Relaxed structures from a DFT study of MoH(EtCp) adsorbed on Mo(110)

They can include metastable forms and reference structures, such as a clean host or a free molecule. Learned potentials proposed many of the starting structures, and made any amorphous part.

A slab (C7H10Mo65), relaxed in rev-vdW-DF2 with the first 32 atoms held:
82
Lattice="10.9074 0 0 -3.6358 10.2836 0 0 0 25" pbc="T T F"
Mo 0 0 6
Mo 2.727 0 6
Mo 5.454 0 6
Mo 8.181 0 6
Mo -0.909 2.571 6
Mo 1.818 2.571 6
Mo 4.545 2.571 6
Mo 7.272 2.571 6
Mo -1.818 5.142 6
Mo 0.909 5.142 6
Mo 3.636 5.142 6
Mo 6.363 5.142 6
Mo -2.727 7.713 6
Mo 0 7.713 6
Mo 2.727 7.713 6
Mo 5.454 7.713 6
Mo 0.909 1.285 8.226
Mo 3.636 1.285 8.226
Mo 6.363 1.285 8.226
Mo 9.089 1.285 8.226
Mo 0 3.856 8.226
Mo 2.727 3.856 8.226
Mo 5.454 3.856 8.226
Mo 8.181 3.856 8.226
Mo -0.909 6.427 8.226
Mo 1.818 6.427 8.226
Mo 4.545 6.427 8.226
Mo 7.272 6.427 8.226
Mo -1.818 8.998 8.226
Mo 0.909 8.998 8.226
Mo 3.636 8.998 8.226
Mo 6.363 8.998 8.226
Mo -1.807 5.176 10.436
Mo 2.727 7.711 10.449
Mo 1.806 10.267 10.448
Mo 4.54 10.276 10.449
Mo -0.001 0.003 10.453
Mo 2.72 0.004 10.475
Mo -0.904 2.584 10.459
Mo 1.819 2.57 10.46
Mo 4.546 2.554 10.469
Mo 7.249 2.573 10.464
Mo 0.918 5.142 10.46
Mo 3.648 5.13 10.469
Mo 6.369 5.14 10.488
Mo -2.718 7.721 10.451
Mo 0.005 7.716 10.468
Mo 5.469 7.7 10.463
Mo 9.129 1.228 12.649
Mo 0.882 1.287 12.622
Mo 3.624 1.292 12.619
Mo 6.313 1.284 12.647
Mo 0.036 3.849 12.621
Mo 2.727 3.849 12.602
Mo 8.231 3.853 12.643
Mo -0.911 6.421 12.583
Mo 1.808 6.423 12.608
Mo 4.48 6.452 12.611
Mo -1.821 9.005 12.59
Mo 0.918 8.996 12.586
Mo 3.653 8.971 12.595
Mo 6.354 9.024 12.583
Mo 7.302 6.426 12.714
Mo 5.444 3.877 12.787
H 7.713 0.916 14.058
Mo 7.246 2.737 14.486
C 5.572 5.718 14.53
H 4.605 6.288 14.708
C 6.802 6.399 14.985
H 6.881 7.487 15.065
C 5.598 4.354 15.154
H 4.666 3.904 15.507
H -1.736 7.852 15.69
C 7.541 5.532 15.819
H -1.257 5.404 15.906
C 6.815 4.314 15.978
C 8.833 5.856 16.501
C -1.802 7.35 16.669
H 6.93 3.678 16.868
H -0.844 7.511 17.182
H -2.593 7.842 17.254
H 8.86 5.34 17.477

A slab (C7H10Mo65), relaxed in rev-vdW-DF2 with the first 32 atoms held:
82
Lattice="10.9074 0 0 -3.6358 10.2836 0 0 0 25" pbc="T T F"
Mo 0 0 6
Mo 2.727 0 6
Mo 5.454 0 6
Mo 8.181 0 6
Mo -0.909 2.571 6
Mo 1.818 2.571 6
Mo 4.545 2.571 6
Mo 7.272 2.571 6
Mo -1.818 5.142 6
Mo 0.909 5.142 6
Mo 3.636 5.142 6
Mo 6.363 5.142 6
Mo -2.727 7.713 6
Mo 0 7.713 6
Mo 2.727 7.713 6
Mo 5.454 7.713 6
Mo 0.909 1.285 8.226
Mo 3.636 1.285 8.226
Mo 6.363 1.285 8.226
Mo 9.089 1.285 8.226
Mo 0 3.856 8.226
Mo 2.727 3.856 8.226
Mo 5.454 3.856 8.226
Mo 8.181 3.856 8.226
Mo -0.909 6.427 8.226
Mo 1.818 6.427 8.226
Mo 4.545 6.427 8.226
Mo 7.272 6.427 8.226
Mo -1.818 8.998 8.226
Mo 0.909 8.998 8.226
Mo 3.636 8.998 8.226
Mo 6.363 8.998 8.226
Mo 5.472 0.022 10.443
Mo 9.074 5.119 10.442
Mo -0.906 2.567 10.466
Mo 1.818 2.568 10.457
Mo 4.539 2.576 10.467
Mo 7.274 2.57 10.469
Mo 0.896 5.135 10.458
Mo 6.356 5.147 10.465
Mo 3.622 5.152 10.466
Mo -2.722 7.709 10.468
Mo 0.006 7.708 10.464
Mo 2.729 7.727 10.458
Mo 5.454 7.714 10.457
Mo -3.626 10.277 10.464
Mo -0.904 10.279 10.468
Mo 4.549 10.283 10.466
Mo 0.925 1.272 12.591
Mo 3.631 1.324 12.604
Mo 6.364 1.288 12.591
Mo 9.096 1.28 12.607
Mo 0.012 3.832 12.609
Mo 5.462 3.847 12.608
Mo 8.181 3.848 12.588
Mo 2.718 3.863 12.603
Mo -0.953 6.372 12.617
Mo 4.529 6.431 12.6
Mo 7.233 6.423 12.608
Mo 3.662 8.995 12.613
Mo 6.372 8.992 12.587
Mo 0.948 9.06 12.618
Mo 1.838 6.409 12.73
Mo -1.79 8.968 12.697
H 1.61 6.547 14.605
Mo 0.123 7.631 14.556
H -2.499 9.32 15.011
H 7.522 6.657 15.05
C -1.655 8.812 15.511
H 9.063 4.706 15.643
H 3.491 0.184 15.719
C -0.446 9.449 15.95
C 8.016 6.568 16.048
C -1.713 7.49 16.083
H 7.405 4.498 16.258
C 8.317 5.105 16.35
C 0.265 8.514 16.748
H 7.259 6.95 16.759
C -0.506 7.316 16.825
H 1.244 8.671 17.194
H 8.705 4.976 17.372
H -0.213 6.41 17.351

A slab (C7H10Mo65), relaxed in rev-vdW-DF2 with the first 32 atoms held:
82
Lattice="10.9074 0 0 -3.6358 10.2836 0 0 0 25" pbc="T T F"
Mo 0 0 6
Mo 2.727 0 6
Mo 5.454 0 6
Mo 8.181 0 6
Mo -0.909 2.571 6
Mo 1.818 2.571 6
Mo 4.545 2.571 6
Mo 7.272 2.571 6
Mo -1.818 5.142 6
Mo 0.909 5.142 6
Mo 3.636 5.142 6
Mo 6.363 5.142 6
Mo -2.727 7.713 6
Mo 0 7.713 6
Mo 2.727 7.713 6
Mo 5.454 7.713 6
Mo 0.909 1.285 8.226
Mo 3.636 1.285 8.226
Mo 6.363 1.285 8.226
Mo 9.089 1.285 8.226
Mo 0 3.856 8.226
Mo 2.727 3.856 8.226
Mo 5.454 3.856 8.226
Mo 8.181 3.856 8.226
Mo -0.909 6.427 8.226
Mo 1.818 6.427 8.226
Mo 4.545 6.427 8.226
Mo 7.272 6.427 8.226
Mo -1.818 8.998 8.226
Mo 0.909 8.998 8.226
Mo 3.636 8.998 8.226
Mo 6.363 8.998 8.226
Mo 0.009 0.009 10.45
Mo 4.533 2.555 10.448
Mo -2.716 7.747 10.435
Mo 1.818 10.283 10.449
Mo 2.732 0.003 10.469
Mo -0.91 2.574 10.453
Mo 1.811 2.575 10.474
Mo 7.267 2.564 10.45
Mo 0.911 5.141 10.46
Mo 3.637 5.125 10.469
Mo 6.339 5.144 10.465
Mo -1.814 5.155 10.459
Mo 0.009 7.713 10.46
Mo 2.739 7.701 10.468
Mo 5.46 7.71 10.487
Mo 4.561 10.271 10.464
Mo 0.906 1.293 12.592
Mo 3.646 1.284 12.587
Mo 6.379 1.26 12.595
Mo 9.081 1.31 12.584
Mo 8.221 3.799 12.648
Mo -0.026 3.856 12.621
Mo 2.716 3.862 12.619
Mo 5.405 3.856 12.648
Mo -0.871 6.42 12.619
Mo 1.819 6.419 12.601
Mo 7.324 6.428 12.642
Mo -1.82 8.996 12.584
Mo 0.899 8.995 12.607
Mo 3.57 9.022 12.611
Mo 6.396 8.995 12.718
Mo 4.532 6.448 12.785
H 6.807 3.496 14.061
Mo 6.344 5.316 14.485
C 4.656 8.286 14.533
H 3.693 8.863 14.709
C 5.896 8.956 14.974
H 5.986 10.044 15.074
C 4.677 6.923 15.158
H 3.746 6.469 15.503
H -1.758 6.814 15.794
C 6.633 8.081 15.808
H -2.5 9.24 15.935
C 5.893 6.877 15.984
C 7.902 8.447 16.513
C -2.045 7.281 16.751
H 6.01 6.228 16.863
H -1.128 7.629 17.249
H 8.413 6.503 17.387
H 7.631 8.904 17.484

A slab (C7H10Mo65), relaxed in rev-vdW-DF2 with the first 32 atoms held:
82
Lattice="10.9074 0 0 -3.6358 10.2836 0 0 0 25" pbc="T T F"
Mo 0 0 6
Mo 2.727 0 6
Mo 5.454 0 6
Mo 8.181 0 6
Mo -0.909 2.571 6
Mo 1.818 2.571 6
Mo 4.545 2.571 6
Mo 7.272 2.571 6
Mo -1.818 5.142 6
Mo 0.909 5.142 6
Mo 3.636 5.142 6
Mo 6.363 5.142 6
Mo -2.727 7.713 6
Mo 0 7.713 6
Mo 2.727 7.713 6
Mo 5.454 7.713 6
Mo 0.909 1.285 8.226
Mo 3.636 1.285 8.226
Mo 6.363 1.285 8.226
Mo 9.089 1.285 8.226
Mo 0 3.856 8.226
Mo 2.727 3.856 8.226
Mo 5.454 3.856 8.226
Mo 8.181 3.856 8.226
Mo -0.909 6.427 8.226
Mo 1.818 6.427 8.226
Mo 4.545 6.427 8.226
Mo 7.272 6.427 8.226
Mo -1.818 8.998 8.226
Mo 0.909 8.998 8.226
Mo 3.636 8.998 8.226
Mo 6.363 8.998 8.226
Mo 1.803 2.548 10.441
Mo 5.472 7.735 10.442
Mo 8.175 0.005 10.467
Mo 4.532 2.565 10.459
Mo 7.257 2.582 10.467
Mo 9.992 2.576 10.465
Mo -1.817 5.143 10.457
Mo 0.915 5.138 10.467
Mo 3.642 5.139 10.464
Mo 6.365 5.157 10.458
Mo -2.722 7.712 10.466
Mo 0.01 7.706 10.464
Mo 2.733 7.708 10.469
Mo -3.634 10.282 10.469
Mo -0.906 10.28 10.466
Mo 1.817 10.282 10.458
Mo 0.909 1.272 12.584
Mo 3.646 1.261 12.614
Mo 6.354 1.295 12.602
Mo 9.099 1.277 12.609
Mo 2.682 3.796 12.613
Mo -0.036 3.853 12.612
Mo 8.163 3.862 12.6
Mo -0.898 6.425 12.585
Mo 7.298 6.425 12.613
Mo 4.585 6.488 12.621
Mo -1.811 8.993 12.608
Mo 0.924 8.991 12.589
Mo 3.635 9.037 12.604
Mo 6.363 9.001 12.591
Mo 5.476 3.842 12.734
Mo 1.852 6.404 12.7
H 5.25 3.996 14.608
Mo 3.736 5.046 14.553
H 0.195 4.179 14.898
H 1.195 6.872 14.951
C 1.993 6.301 15.464
H 3.588 7.863 15.761
C 0.618 4.121 15.932
C 1.841 4.976 16.008
C 3.218 6.861 15.963
H 0.879 3.065 16.098
H -0.78 5.615 16.684
H -1.369 3.939 16.794
C 3.002 4.721 16.795
C 3.84 5.875 16.775
C -0.48 4.578 16.897
H 3.214 3.787 17.313
H 4.807 5.969 17.265
H -0.134 4.53 17.94

A slab (C7H10Mo65), relaxed in rev-vdW-DF2 with the first 32 atoms held:
82
Lattice="10.9074 0 0 -3.6358 10.2836 0 0 0 25" pbc="T T F"
Mo 0 0 6
Mo 2.727 0 6
Mo 5.454 0 6
Mo 8.181 0 6
Mo -0.909 2.571 6
Mo 1.818 2.571 6
Mo 4.545 2.571 6
Mo 7.272 2.571 6
Mo -1.818 5.142 6
Mo 0.909 5.142 6
Mo 3.636 5.142 6
Mo 6.363 5.142 6
Mo -2.727 7.713 6
Mo 0 7.713 6
Mo 2.727 7.713 6
Mo 5.454 7.713 6
Mo 0.909 1.285 8.226
Mo 3.636 1.285 8.226
Mo 6.363 1.285 8.226
Mo 9.089 1.285 8.226
Mo 0 3.856 8.226
Mo 2.727 3.856 8.226
Mo 5.454 3.856 8.226
Mo 8.181 3.856 8.226
Mo -0.909 6.427 8.226
Mo 1.818 6.427 8.226
Mo 4.545 6.427 8.226
Mo 7.272 6.427 8.226
Mo -1.818 8.998 8.226
Mo 0.909 8.998 8.226
Mo 3.636 8.998 8.226
Mo 6.363 8.998 8.226
Mo 0.898 5.121 10.449
Mo 8.18 7.712 10.449
Mo 5.461 0.006 10.467
Mo 8.193 0.019 10.452
Mo -0.909 2.57 10.47
Mo 1.822 2.564 10.464
Mo 4.545 2.573 10.456
Mo 7.264 2.578 10.469
Mo 3.633 5.134 10.461
Mo 6.355 5.147 10.458
Mo 9.082 5.145 10.466
Mo -0.005 7.708 10.459
Mo 2.723 7.72 10.462
Mo 5.454 7.72 10.466
Mo -3.629 10.281 10.464
Mo -0.902 10.279 10.462
Mo 0.904 1.286 12.608
Mo 3.635 1.29 12.607
Mo 6.341 1.317 12.614
Mo 9.087 1.291 12.587
Mo 2.752 3.82 12.615
Mo 0.006 3.852 12.589
Mo 5.44 3.885 12.615
Mo 8.18 3.853 12.598
Mo -0.956 6.442 12.607
Mo 1.787 6.381 12.604
Mo 7.258 6.432 12.61
Mo -1.803 9.002 12.606
Mo 6.417 8.995 12.595
Mo 3.645 9.058 12.644
Mo 4.563 6.413 12.665
Mo 0.897 9.006 12.705
H 4.386 7.913 14.079
Mo 2.527 7.786 14.52
H -0.82 6.539 15.051
H 0.606 4.417 15.34
H -1.067 4.229 15.929
H 0.141 9.181 15.862
C -0.325 6.268 16.018
C -0.12 4.761 16.101
C 0.976 8.527 16.109
C 0.914 7.094 16.192
C 2.273 8.947 16.543
C 2.195 6.644 16.635
H 2.627 9.973 16.601
H 2.493 5.608 16.77
H -1.061 6.584 16.78
C 3.025 7.778 16.854
H 0.265 4.461 17.088
H 4.066 7.752 17.169

A slab (C7H10Mo65), relaxed in rev-vdW-DF2 with the first 32 atoms held:
82
Lattice="10.9074 0 0 -3.6358 10.2836 0 0 0 25" pbc="T T F"
Mo 0 0 6
Mo 2.727 0 6
Mo 5.454 0 6
Mo 8.181 0 6
Mo -0.909 2.571 6
Mo 1.818 2.571 6
Mo 4.545 2.571 6
Mo 7.272 2.571 6
Mo -1.818 5.142 6
Mo 0.909 5.142 6
Mo 3.636 5.142 6
Mo 6.363 5.142 6
Mo -2.727 7.713 6
Mo 0 7.713 6
Mo 2.727 7.713 6
Mo 5.454 7.713 6
Mo 0.909 1.285 8.226
Mo 3.636 1.285 8.226
Mo 6.363 1.285 8.226
Mo 9.089 1.285 8.226
Mo 0 3.856 8.226
Mo 2.727 3.856 8.226
Mo 5.454 3.856 8.226
Mo 8.181 3.856 8.226
Mo -0.909 6.427 8.226
Mo 1.818 6.427 8.226
Mo 4.545 6.427 8.226
Mo 7.272 6.427 8.226
Mo -1.818 8.998 8.226
Mo 0.909 8.998 8.226
Mo 3.636 8.998 8.226
Mo 6.363 8.998 8.226
Mo 0.021 0.017 10.432
Mo 7.273 2.594 10.447
Mo 3.616 5.12 10.438
Mo 0.001 7.694 10.439
Mo 5.478 0.007 10.461
Mo 8.204 0.02 10.458
Mo -0.905 2.582 10.477
Mo 1.821 2.564 10.47
Mo 4.548 2.562 10.465
Mo 0.908 5.138 10.474
Mo 6.35 5.133 10.465
Mo 9.08 5.143 10.464
Mo -2.731 7.722 10.462
Mo 2.718 7.707 10.489
Mo 5.445 7.731 10.464
Mo -0.889 10.279 10.471
Mo 0.921 1.26 12.59
Mo 3.624 1.293 12.642
Mo 6.339 1.257 12.637
Mo 9.121 1.305 12.576
Mo 2.75 3.833 12.585
Mo 5.466 3.826 12.619
Mo -0.004 3.858 12.597
Mo 8.157 3.867 12.618
Mo -0.953 6.409 12.581
Mo 4.551 6.401 12.649
Mo -1.827 8.977 12.597
Mo 1.809 6.407 12.663
Mo 7.3 6.402 12.674
Mo 0.838 8.958 12.672
Mo 6.354 9.006 12.694
Mo 3.636 9.062 12.784
H 7.113 7.777 14.129
Mo 5.226 7.78 14.492
C 6.451 0.069 14.642
C 4.943 0.222 14.556
H 1.945 5.98 14.681
C 1.773 8.203 14.874
C 3.088 8.897 14.892
C 0.726 9.19 14.866
H 4.46 1.106 15.01
H 7.043 0.786 15.224
H -0.246 9.056 15.343
C 1.574 6.809 15.385
H 0.497 6.618 15.507
H 3.752 8.677 15.783
H 3.422 6.492 16.514
C 2.331 6.487 16.679
H 2.059 5.484 17.038
H 2.092 7.223 17.462

A slab (C7H10Mo65), relaxed in rev-vdW-DF2 with the first 32 atoms held:
82
Lattice="10.9074 0 0 -3.6358 10.2836 0 0 0 25" pbc="T T F"
Mo 0 0 6
Mo 2.727 0 6
Mo 5.454 0 6
Mo 8.181 0 6
Mo -0.909 2.571 6
Mo 1.818 2.571 6
Mo 4.545 2.571 6
Mo 7.272 2.571 6
Mo -1.818 5.142 6
Mo 0.909 5.142 6
Mo 3.636 5.142 6
Mo 6.363 5.142 6
Mo -2.727 7.713 6
Mo 0 7.713 6
Mo 2.727 7.713 6
Mo 5.454 7.713 6
Mo 0.909 1.285 8.226
Mo 3.636 1.285 8.226
Mo 6.363 1.285 8.226
Mo 9.089 1.285 8.226
Mo 0 3.856 8.226
Mo 2.727 3.856 8.226
Mo 5.454 3.856 8.226
Mo 8.181 3.856 8.226
Mo -0.909 6.427 8.226
Mo 1.818 6.427 8.226
Mo 4.545 6.427 8.226
Mo 7.272 6.427 8.226
Mo -1.818 8.998 8.226
Mo 0.909 8.998 8.226
Mo 3.636 8.998 8.226
Mo 6.363 8.998 8.226
Mo 7.268 2.555 10.448
Mo 3.662 5.163 10.427
Mo 0.002 7.732 10.45
Mo 7.25 10.255 10.434
Mo 5.444 0.006 10.471
Mo 1.817 2.579 10.453
Mo 4.541 2.584 10.467
Mo 9.992 2.561 10.479
Mo 6.38 5.135 10.476
Mo -1.794 5.152 10.452
Mo 0.921 5.156 10.46
Mo -2.722 7.705 10.474
Mo 2.725 7.72 10.473
Mo 5.459 7.708 10.474
Mo -0.919 10.278 10.473
Mo 4.543 10.273 10.467
Mo 0.93 1.253 12.623
Mo 6.339 1.272 12.598
Mo 9.108 1.278 12.643
Mo 5.443 3.847 12.625
Mo 2.721 3.866 12.642
Mo 4.552 6.421 12.575
Mo 7.284 6.426 12.637
Mo 1.845 6.459 12.58
Mo -1.799 8.962 12.617
Mo 0.892 8.993 12.623
Mo 3.643 9.017 12.604
Mo 6.383 8.999 12.594
Mo 3.692 1.245 12.746
Mo 8.134 3.821 12.683
Mo -0.93 6.37 12.659
Mo 0.008 3.911 12.761
Mo 1.787 2.546 14.462
H 3.365 1.51 14.576
C 9.304 3.018 14.592
C 8.703 5.296 14.596
C -0.684 5.202 14.66
C 8.159 3.927 14.82
C -0.319 3.753 14.867
H 5.193 3.862 14.908
H 9.222 1.973 14.957
H 8.197 6.121 15.123
H -0.109 5.94 15.23
H 5.87 5.367 15.619
H 0.22 3.494 15.818
C 5.788 4.279 15.758
H 6.988 2.495 15.866
C 7.138 3.589 15.88
H 5.161 4.091 16.644
H 7.577 3.832 16.869
